Relaxed point defects in La3P2N (Pnma)

Each is one defect in a periodic cell, named by the atoms that it adds and removes. Nearby atoms may have rearranged, and its site needn't be the most stable one. Unless it was free, the lattice is the bulk crystal's, which may come from another functional.

La in place of one N atom (La37N11P24, charge +2, atomic moments summing to 0.9 μB), relaxed in r2SCAN:
72
Lattice="11.6893 0 0 0 12.6275 0 0 0 12.6751" pbc="T T T"
P 3.665 11.653 -0.001
P 7.872 1.054 0.109
P 7.886 5.265 0.105
P 7.88 9.476 0.105
La 1.426 1.055 0.833
La 1.45 5.322 0.918
La 1.452 9.409 0.92
La 5.244 1.047 1.42
La 5.059 5.28 1.667
La 5.056 9.449 1.667
P 0.008 3.149 2.349
La 8.596 3.166 2.392
La 8.554 7.368 2.374
P 11.611 7.365 2.397
P 0.011 11.582 2.355
La 8.596 11.581 2.398
N 2.91 5.354 2.638
N 2.906 9.376 2.638
N 8.879 1.058 3.611
N 8.761 5.26 3.633
N 8.764 9.476 3.632
P 5.82 3.168 3.847
P 5.831 11.568 3.832
La 2.569 3.536 3.919
La 2.697 7.364 3.94
P 5.765 7.371 3.863
La 2.564 11.193 3.922
La 4.144 1.044 4.576
La 11.026 1.046 4.551
La 10.841 5.284 4.632
La 10.844 9.446 4.62
La 7.314 5.288 5.304
La 7.318 9.459 5.303
La 7.594 1.059 5.382
P 2.053 5.29 6.232
P 2.063 9.444 6.24
P 1.947 1.057 6.295
P 9.677 3.157 6.447
P 9.598 7.366 6.44
P 9.67 11.576 6.446
La 4.326 7.365 7.338
La 4.366 3.19 7.389
La 4.365 11.538 7.388
La 0.772 3.174 8.126
La 0.766 7.364 8.08
La 0.774 11.551 8.125
La 8.959 5.273 8.694
P 5.902 9.447 8.748
La 8.962 9.455 8.699
P 5.921 1.053 8.769
La 8.979 1.052 8.752
P 5.896 5.284 8.751
N 2.89 7.369 9.037
N 2.907 3.167 9.054
N 2.908 11.569 9.054
N 8.753 7.363 9.938
N 8.742 3.153 9.966
N 8.741 11.582 9.965
La 3.152 1.05 10.255
P 0.058 5.273 10.288
La 3.12 5.287 10.273
La 3.123 9.44 10.271
P 0.059 9.459 10.286
P 0.094 1.052 10.443
La 6.636 3.187 10.878
La 6.633 7.365 10.923
La 6.633 11.544 10.875
La 10.15 7.362 11.647
La 10.142 3.199 11.679
La 10.14 11.526 11.677
P 3.802 7.364 12.507
P 3.664 3.082 12.673

La in place of one N atom (La37N11P24, charge +4), loosely relaxed in r2SCAN:
72
Lattice="11.6893 0 0 0 12.6275 0 0 0 12.6751" pbc="T T T"
P 3.647 3.079 0.031
P 3.655 11.651 0.024
P 7.877 1.054 0.098
P 7.882 5.257 0.102
P 7.881 9.48 0.103
La 1.411 1.056 0.771
La 1.437 5.324 0.922
La 1.436 9.409 0.924
La 5.254 1.052 1.393
La 5.06 5.298 1.637
La 5.057 9.433 1.639
P 0.035 3.134 2.351
La 8.638 3.166 2.366
La 8.553 7.365 2.377
P 11.602 7.364 2.4
P 0.039 11.598 2.358
La 8.636 11.57 2.369
N 2.907 5.346 2.642
N 2.902 9.387 2.643
N 8.927 1.053 3.601
N 8.75 5.228 3.623
N 8.751 9.505 3.623
P 5.777 3.136 3.793
P 5.779 11.597 3.793
La 2.612 3.528 3.893
La 2.694 7.363 3.933
P 5.764 7.367 3.865
La 2.606 11.202 3.897
La 11.071 1.054 4.534
La 10.842 5.284 4.63
La 10.842 9.443 4.626
La 4.325 1.051 4.916
La 7.306 5.275 5.289
La 7.308 9.46 5.29
La 7.702 1.053 5.388
P 2.046 5.268 6.217
P 2.048 9.464 6.223
P 1.96 1.056 6.299
P 9.683 3.153 6.438
P 9.545 7.366 6.395
P 9.683 11.584 6.434
La 4.312 7.365 7.331
La 4.343 3.235 7.431
La 4.345 11.493 7.434
La 0.755 3.187 8.146
La 0.756 7.365 8.086
La 0.756 11.55 8.141
P 5.909 1.052 8.743
La 8.942 5.281 8.694
La 8.944 9.452 8.689
La 8.969 1.049 8.76
P 5.878 5.298 8.76
P 5.883 9.434 8.759
N 2.869 7.364 9.03
N 2.9 3.175 9.08
N 2.899 11.558 9.081
N 8.752 7.369 9.925
N 8.732 3.156 9.955
N 8.736 11.576 9.955
La 3.161 1.049 10.261
P 0.049 5.277 10.279
La 3.104 5.304 10.287
La 3.095 9.427 10.287
P 0.048 9.456 10.277
P 0.101 1.053 10.444
La 6.628 3.19 10.859
La 6.633 7.365 10.923
La 6.629 11.538 10.862
La 10.131 3.209 11.667
La 10.139 7.364 11.65
La 10.136 11.521 11.665
P 3.793 7.364 12.515

La in place of one N atom (La37N11P24, charge +6), relaxed in r2SCAN:
72
Lattice="11.6893 0 0 0 12.6275 0 0 0 12.6751" pbc="T T T"
P 7.866 5.245 0.122
P 7.86 9.494 0.121
P 3.697 2.962 0.209
P 3.704 11.757 0.186
La 1.337 1.054 0.65
La 1.439 5.322 0.936
La 1.444 9.406 0.932
La 5.647 1.04 1.224
La 5.051 5.279 1.7
La 5.057 9.449 1.696
P 0.083 3.105 2.41
La 8.665 3.192 2.404
La 8.524 7.363 2.392
P 11.584 7.365 2.397
La 8.669 11.545 2.402
P 0.087 11.627 2.409
N 2.897 5.393 2.668
N 2.897 9.338 2.663
N 8.805 1.052 3.591
N 8.714 5.226 3.635
N 8.715 9.51 3.636
La 3.771 1.054 3.664
P 5.64 3.072 3.92
P 5.736 7.362 3.925
P 5.642 11.661 3.913
La 2.675 7.366 3.959
La 2.48 3.772 4.127
La 2.479 10.957 4.121
La 10.964 1.054 4.594
La 10.793 5.312 4.669
La 10.788 9.415 4.657
La 7.281 5.275 5.333
La 7.275 9.457 5.327
La 7.497 1.051 5.361
P 2.236 1.05 6.012
P 9.671 3.138 6.428
P 1.972 5.358 6.354
P 9.49 7.366 6.393
P 1.995 9.38 6.364
P 9.68 11.596 6.426
La 4.313 7.365 7.341
La 4.384 3.163 7.362
La 4.383 11.575 7.36
La 0.794 3.175 8.203
La 0.724 7.369 8.222
La 0.796 11.562 8.198
P 5.94 1.056 8.72
La 8.992 1.052 8.735
P 5.908 5.283 8.71
La 8.976 5.293 8.688
P 5.912 9.45 8.703
La 8.979 9.439 8.684
N 2.936 3.122 9.056
N 2.9 7.364 9.091
N 2.939 11.617 9.057
N 8.755 3.186 9.928
N 8.797 7.369 9.941
N 8.759 11.549 9.927
La 3.233 1.052 10.287
P 0.113 5.253 10.333
La 3.159 5.308 10.285
La 3.159 9.427 10.281
P 0.114 9.481 10.331
P 0.142 1.055 10.432
La 6.665 3.222 10.807
La 6.665 11.507 10.8
La 6.656 7.364 10.926
La 10.134 3.218 11.662
La 10.16 7.366 11.683
La 10.135 11.516 11.661
P 3.831 7.364 12.521
P 8.101 1.053 12.633

La in place of one N atom (La37N11P24, charge +3, atomic moments summing to 0.4 μB), relaxed in r2SCAN:
72
Lattice="11.6893 0 0 0 12.6275 0 0 0 12.6751" pbc="T T T"
P 3.644 3.08 0.023
P 3.647 11.651 0.021
P 7.878 1.058 0.105
P 7.885 5.255 0.106
P 7.88 9.481 0.104
La 1.402 1.052 0.775
La 1.438 5.324 0.924
La 1.438 9.409 0.925
La 5.239 1.048 1.388
La 5.057 5.302 1.648
La 5.058 9.43 1.646
P 0.032 3.136 2.354
La 8.627 3.169 2.367
La 8.547 7.37 2.373
P 11.599 7.366 2.403
P 0.028 11.595 2.361
La 8.622 11.58 2.373
N 2.907 5.348 2.642
N 2.904 9.385 2.641
N 8.924 1.057 3.599
N 8.754 5.237 3.623
N 8.756 9.505 3.624
P 5.783 3.143 3.809
P 5.776 11.592 3.801
La 2.597 3.531 3.899
La 2.689 7.364 3.941
P 5.762 7.373 3.861
La 2.597 11.198 3.901
La 11.064 1.052 4.543
La 10.841 5.283 4.629
La 10.842 9.447 4.624
La 4.304 1.051 4.852
La 7.307 5.281 5.289
La 7.312 9.468 5.291
La 7.677 1.071 5.376
P 2.052 5.274 6.217
P 2.055 9.46 6.217
P 1.96 1.052 6.298
P 9.684 3.156 6.449
P 9.551 7.367 6.406
P 9.68 11.587 6.445
La 4.321 7.362 7.332
La 4.356 3.224 7.426
La 4.356 11.499 7.427
La 0.764 3.179 8.135
La 0.764 7.365 8.08
La 0.765 11.544 8.132
La 8.951 5.279 8.687
La 8.951 9.449 8.687
P 5.902 1.049 8.761
La 8.967 1.049 8.759
P 5.884 5.293 8.762
P 5.889 9.433 8.762
N 2.875 7.366 9.027
N 2.906 3.174 9.073
N 2.905 11.558 9.073
N 8.75 7.366 9.932
N 8.735 3.158 9.96
N 8.734 11.574 9.962
La 3.156 1.048 10.265
P 0.052 5.276 10.275
La 3.109 5.298 10.288
La 3.103 9.427 10.285
P 0.052 9.456 10.274
P 0.098 1.049 10.436
La 6.632 3.185 10.869
La 6.637 7.361 10.93
La 6.629 11.543 10.87
La 10.148 7.36 11.645
La 10.142 3.202 11.663
La 10.14 11.516 11.664
P 3.789 7.364 12.507

La in place of one N atom (La37N11P24, charge +5, atomic moments summing to 0.3 μB), loosely relaxed in r2SCAN:
72
Lattice="11.6893 0 0 0 12.6275 0 0 0 12.6751" pbc="T T T"
P 3.648 3.065 0.034
P 3.655 11.665 0.029
P 7.816 1.051 0.078
P 7.877 5.235 0.086
P 7.878 9.501 0.086
La 1.403 1.053 0.681
La 1.445 5.324 0.937
La 1.447 9.406 0.939
La 5.232 1.053 1.474
La 5.06 5.291 1.655
La 5.061 9.443 1.655
P 0.047 3.126 2.321
La 8.641 3.166 2.345
P 0.054 11.605 2.327
La 8.644 11.565 2.347
La 8.551 7.365 2.379
P 11.6 7.364 2.4
N 2.914 5.328 2.657
N 2.915 9.403 2.656
N 8.998 1.052 3.55
N 8.738 5.216 3.608
N 8.742 9.512 3.607
P 5.758 3.107 3.821
P 5.768 11.628 3.822
La 2.613 3.486 3.884
La 2.71 7.365 3.938
P 5.77 7.368 3.875
La 2.616 11.246 3.882
La 11.139 1.05 4.467
La 10.843 5.284 4.614
La 10.846 9.44 4.611
La 7.311 5.266 5.285
La 7.315 9.469 5.288
La 4.689 1.052 5.353
La 7.851 1.053 5.381
P 2.068 1.052 6.232
P 2.018 5.269 6.201
P 2.019 9.466 6.201
P 9.736 3.149 6.435
P 9.527 7.365 6.382
P 9.734 11.585 6.43
La 4.306 7.368 7.366
La 4.264 3.437 7.454
La 4.265 11.297 7.457
La 0.733 3.177 8.143
La 0.739 7.366 8.079
La 0.731 11.558 8.134
P 5.848 1.055 8.374
La 8.937 1.052 8.744
La 8.929 5.298 8.69
La 8.928 9.434 8.688
P 5.866 5.341 8.824
P 5.869 9.393 8.821
N 2.843 7.368 9.047
N 2.882 3.218 9.118
N 2.881 11.514 9.116
N 8.69 3.144 9.943
N 8.752 7.368 9.93
N 8.695 11.591 9.943
La 3.161 1.051 10.195
P 0.016 5.262 10.256
P 0.018 9.468 10.255
P 0.098 1.053 10.4
La 3.057 5.333 10.351
La 3.051 9.406 10.352
La 6.603 3.202 10.86
La 6.607 11.529 10.861
La 6.635 7.368 10.968
La 10.153 7.364 11.645
La 10.11 11.524 11.648
La 10.101 3.204 11.653
P 3.792 7.362 12.552

La in place of one P atom (La37N12P23, charge +2), relaxed in r2SCAN:
72
Lattice="11.6893 0 0 0 12.6275 0 0 0 12.6751" pbc="T T T"
P 7.895 1.051 0.138
P 7.943 5.233 0.128
P 7.956 9.489 0.119
La 1.513 5.273 1.008
La 1.515 9.468 1.008
La 1.393 1.041 1.121
La 5.05 1.048 1.77
La 5.056 5.282 1.802
La 5.062 9.453 1.809
La 8.565 3.158 2.409
P 11.616 3.174 2.424
La 8.608 7.375 2.382
P 11.647 7.37 2.408
La 8.561 11.578 2.405
P 11.617 11.555 2.432
N 2.92 1.051 2.719
N 2.936 5.264 2.706
N 2.943 9.46 2.708
N 8.739 1.05 3.644
N 8.817 5.271 3.632
N 8.8 9.462 3.633
La 2.678 3.141 3.909
La 2.685 11.589 3.914
P 5.749 3.197 4.015
La 2.714 7.368 3.965
P 5.775 7.362 4.026
P 5.757 11.545 4.002
La 10.855 1.051 4.637
La 10.934 5.275 4.601
La 10.928 9.456 4.609
La 7.333 1.055 5.335
La 7.458 5.29 5.338
La 7.447 9.455 5.346
P 1.933 1.047 6.138
P 2.032 5.317 6.221
P 2.019 9.405 6.221
P 9.698 3.16 6.48
P 9.66 7.367 6.461
P 9.717 11.57 6.484
La 4.388 3.884 6.949
La 4.372 10.844 6.975
La 4.404 7.36 7.402
La 4.14 1.058 7.966
La 0.854 3.139 8.038
La 0.851 11.586 8.048
La 0.791 7.36 8.138
La 9.025 1.052 8.731
La 9.011 5.253 8.749
La 9.009 9.479 8.743
N 3.131 2.928 8.809
N 3.145 11.798 8.814
P 5.965 5.296 8.853
P 5.959 9.418 8.861
N 2.928 7.364 9.071
N 8.756 3.131 9.995
N 8.854 7.366 9.987
N 8.748 11.6 9.996
P 0.037 1.053 10.241
P 0.153 5.21 10.269
La 3.213 5.296 10.316
La 3.204 9.416 10.324
P 0.147 9.518 10.272
La 2.867 1.056 10.766
La 6.681 3.203 11.038
La 6.725 7.36 10.995
La 6.674 11.521 11.032
La 10.202 3.161 11.683
La 10.276 7.365 11.66
La 10.196 11.571 11.682
P 3.817 7.366 12.533
P 3.794 3.173 12.594
P 3.784 11.562 12.6

La in place of one P atom (La37N12P23, charge +4), loosely relaxed in r2SCAN:
72
Lattice="11.6893 0 0 0 12.6275 0 0 0 12.6751" pbc="T T T"
P 7.883 5.25 0.127
P 7.88 9.485 0.125
P 7.835 1.055 0.153
La 1.414 5.347 0.905
La 1.414 9.387 0.903
La 1.552 1.054 1.097
La 5.115 1.048 1.576
La 5.058 5.298 1.659
La 5.061 9.435 1.656
La 8.57 3.174 2.406
P 11.634 3.201 2.353
La 8.542 7.364 2.408
P 11.589 7.367 2.414
P 11.635 11.531 2.355
La 8.571 11.561 2.408
N 2.889 5.38 2.612
N 2.886 9.356 2.609
N 2.995 1.049 3.021
N 8.896 1.053 3.642
N 8.724 5.241 3.651
N 8.723 9.489 3.652
La 2.576 3.557 3.832
La 2.572 11.174 3.832
La 2.684 7.366 3.943
P 5.748 7.363 3.899
P 5.742 3.145 3.971
P 5.74 11.582 3.979
La 10.982 1.054 4.521
La 10.83 5.283 4.646
La 10.826 9.448 4.646
La 4.087 1.053 4.915
La 7.308 5.293 5.338
La 7.309 9.431 5.342
La 7.603 1.052 5.425
P 2.039 5.247 6.235
P 2.05 9.486 6.241
P 9.564 7.363 6.45
P 9.678 3.137 6.457
P 9.69 11.597 6.459
La 4.294 7.364 7.363
La 4.397 3.337 7.469
La 4.399 11.395 7.458
La 0.746 7.365 8.117
La 0.752 3.207 8.177
La 0.757 11.518 8.181
P 5.86 1.054 8.636
La 8.942 5.265 8.748
La 8.951 9.472 8.744
La 8.975 1.052 8.76
P 5.875 5.313 8.826
P 5.878 9.421 8.821
N 2.883 3.168 9.067
N 2.862 7.365 9.058
N 2.885 11.568 9.064
N 8.73 3.148 9.999
N 8.752 7.37 9.969
N 8.736 11.585 9.995
La 3.127 1.047 10.281
P 0.068 1.058 10.292
P 0.053 5.259 10.293
La 3.104 5.299 10.331
La 3.111 9.427 10.332
P 0.053 9.474 10.299
La 6.635 3.162 10.947
La 6.638 11.569 10.941
La 6.636 7.363 10.988
La 10.161 3.146 11.699
La 10.135 7.364 11.682
La 10.164 11.592 11.697
P 3.805 7.367 12.53
P 3.708 3.127 12.666
P 3.716 11.606 12.659

La in place of one P atom (La37N12P23, charge +6), relaxed in r2SCAN:
72
Lattice="11.6893 0 0 0 12.6275 0 0 0 12.6751" pbc="T T T"
P 3.702 3.13 0.014
P 3.709 11.604 0.009
P 7.887 5.247 0.124
P 7.881 9.49 0.125
P 7.806 1.055 0.162
La 1.401 5.359 0.859
La 1.398 9.373 0.859
La 1.543 1.052 1.085
La 5.107 1.05 1.578
La 5.076 5.308 1.635
La 5.074 9.418 1.637
P 11.611 3.212 2.321
P 11.61 11.521 2.322
La 8.554 3.185 2.402
La 8.534 7.365 2.409
P 11.59 7.367 2.396
La 8.553 11.548 2.405
N 2.902 5.398 2.57
N 2.898 9.335 2.568
N 2.932 1.051 3.121
N 8.887 1.054 3.64
N 8.707 5.238 3.648
N 8.709 9.496 3.651
La 2.566 3.589 3.752
La 2.56 11.141 3.753
La 2.68 7.364 3.912
P 5.737 7.366 3.909
P 5.706 3.096 4.039
P 5.709 11.639 4.034
La 10.932 1.053 4.465
La 10.831 5.285 4.639
La 10.829 9.446 4.638
La 4.061 1.047 4.984
La 7.314 5.299 5.34
La 7.312 9.422 5.341
La 7.61 1.05 5.475
P 2.026 5.194 6.225
P 2.044 9.537 6.23
P 9.556 7.368 6.448
P 9.737 3.128 6.453
P 9.746 11.611 6.457
La 4.306 7.365 7.346
La 4.461 3.406 7.458
La 4.452 11.324 7.461
La 0.75 7.366 8.12
La 0.695 3.287 8.287
La 0.694 11.443 8.286
P 5.873 1.051 8.547
La 9.007 1.052 8.764
La 8.947 5.276 8.756
P 5.886 9.391 8.85
La 8.945 9.458 8.754
P 5.883 5.341 8.854
N 2.884 3.11 8.991
N 2.872 7.363 9.045
N 2.881 11.628 8.996
N 8.75 3.15 9.999
N 8.766 7.369 9.973
N 8.747 11.585 9.999
P 0.085 1.054 10.322
La 3.149 1.052 10.27
P 0.081 5.288 10.342
La 3.135 5.313 10.326
P 0.079 9.446 10.343
La 3.129 9.412 10.322
La 6.655 3.159 10.943
La 6.649 11.575 10.944
La 6.651 7.367 11.011
La 10.158 3.144 11.723
La 10.124 7.365 11.712
La 10.151 11.587 11.724
P 3.809 7.366 12.497

La in place of one P atom (La37N12P23, charge +3, atomic moments summing to 1.3 μB), relaxed in r2SCAN:
72
Lattice="11.6893 0 0 0 12.6275 0 0 0 12.6751" pbc="T T T"
P 7.879 1.053 0.147
P 7.97 5.234 0.177
P 7.967 9.499 0.174
La 1.503 1.053 1.002
La 1.479 5.271 1.028
La 1.482 9.462 1.027
La 5.064 1.053 1.861
La 5.031 5.263 1.873
La 5.032 9.468 1.868
P 11.574 3.152 2.348
P 11.574 11.581 2.348
La 8.529 3.163 2.409
La 8.581 7.369 2.417
P 11.623 7.367 2.428
La 8.531 11.571 2.406
N 2.923 1.051 2.698
N 2.907 5.268 2.731
N 2.909 9.461 2.732
N 8.606 1.052 3.592
N 8.777 5.266 3.65
N 8.776 9.465 3.649
La 2.593 3.145 3.916
La 2.597 11.585 3.915
La 2.681 7.366 3.994
P 5.744 7.367 4.076
P 5.636 3.162 4.189
P 5.638 11.562 4.186
La 10.786 1.055 4.543
La 10.915 5.259 4.601
La 10.914 9.478 4.601
La 7.363 1.048 5.38
La 7.455 5.268 5.376
La 7.456 9.455 5.379
P 1.586 1.051 5.962
P 2.011 5.311 6.268
P 1.997 9.416 6.26
P 9.649 3.161 6.47
P 9.666 7.368 6.468
P 9.648 11.579 6.469
La 4.095 1.051 7.097
La 4.487 4.014 7.094
La 4.469 10.702 7.102
La 4.454 7.362 7.435
La 0.879 3.134 7.971
La 0.872 11.597 7.97
La 0.803 7.365 8.123
N 3.217 2.711 8.571
N 3.207 11.992 8.581
La 9.064 1.052 8.774
La 9.028 5.251 8.789
La 9.031 9.48 8.791
P 5.999 5.352 9.022
P 6.006 9.377 9.017
N 2.974 7.367 9.125
N 8.788 3.118 10.023
N 8.892 7.365 10.038
N 8.786 11.613 10.023
P 0.137 1.053 10.217
P 0.175 5.21 10.272
P 0.175 9.521 10.277
La 3.089 1.044 10.393
La 3.209 5.38 10.399
La 3.208 9.353 10.392
La 6.715 3.232 11.112
La 6.774 7.364 11.096
La 6.715 11.499 11.112
La 10.267 3.145 11.69
La 10.34 7.362 11.677
La 10.268 11.586 11.688
P 3.828 3.167 12.578
P 3.793 7.365 12.595
P 3.827 11.559 12.578

La in place of one P atom (La37N12P23, charge +5, atomic moments summing to 0.3 μB), relaxed in r2SCAN:
72
Lattice="11.6893 0 0 0 12.6275 0 0 0 12.6751" pbc="T T T"
P 3.705 3.13 0.002
P 7.887 5.247 0.122
P 7.881 9.491 0.123
P 7.82 1.055 0.159
La 1.407 5.35 0.883
La 1.403 9.381 0.882
La 1.546 1.052 1.091
La 5.106 1.05 1.573
La 5.068 5.305 1.646
La 5.064 9.423 1.643
P 11.624 3.206 2.342
P 11.622 11.528 2.342
La 8.568 3.178 2.407
La 8.535 7.364 2.402
P 11.589 7.366 2.402
La 8.566 11.556 2.409
N 2.895 5.386 2.594
N 2.89 9.349 2.591
N 2.963 1.052 3.069
N 8.894 1.054 3.646
N 8.713 5.242 3.651
N 8.714 9.491 3.652
La 2.562 3.577 3.793
La 2.556 11.156 3.791
La 2.681 7.367 3.929
P 5.738 7.364 3.902
P 5.725 3.118 4.003
P 5.725 11.614 4.005
La 10.964 1.051 4.501
La 10.826 5.287 4.645
La 10.824 9.444 4.644
La 4.063 1.052 4.956
La 7.308 5.297 5.341
La 7.307 9.424 5.34
La 7.612 1.049 5.453
P 2.036 5.226 6.232
P 2.047 9.504 6.235
P 9.558 7.368 6.447
P 9.708 3.137 6.456
P 9.72 11.601 6.46
La 4.299 7.365 7.358
La 4.435 3.378 7.471
La 4.431 11.355 7.47
La 0.744 7.364 8.12
La 0.737 3.234 8.221
La 0.736 11.491 8.221
P 5.863 1.054 8.596
La 8.948 5.268 8.747
La 8.944 9.464 8.746
La 8.989 1.053 8.765
P 5.883 5.33 8.842
P 5.884 9.402 8.837
N 2.893 3.145 9.038
N 2.891 11.591 9.041
N 2.864 7.364 9.051
N 8.739 3.149 10
N 8.761 7.367 9.967
N 8.737 11.587 9.997
P 0.079 1.055 10.304
La 3.14 1.051 10.285
P 0.063 5.267 10.308
La 3.116 5.304 10.329
La 3.115 9.422 10.325
P 0.063 9.465 10.309
La 6.645 3.163 10.943
La 6.641 11.572 10.939
La 6.647 7.365 10.999
La 10.165 3.142 11.706
La 10.135 7.366 11.687
La 10.162 11.589 11.703
P 3.802 7.367 12.516
P 3.71 11.604 12.673
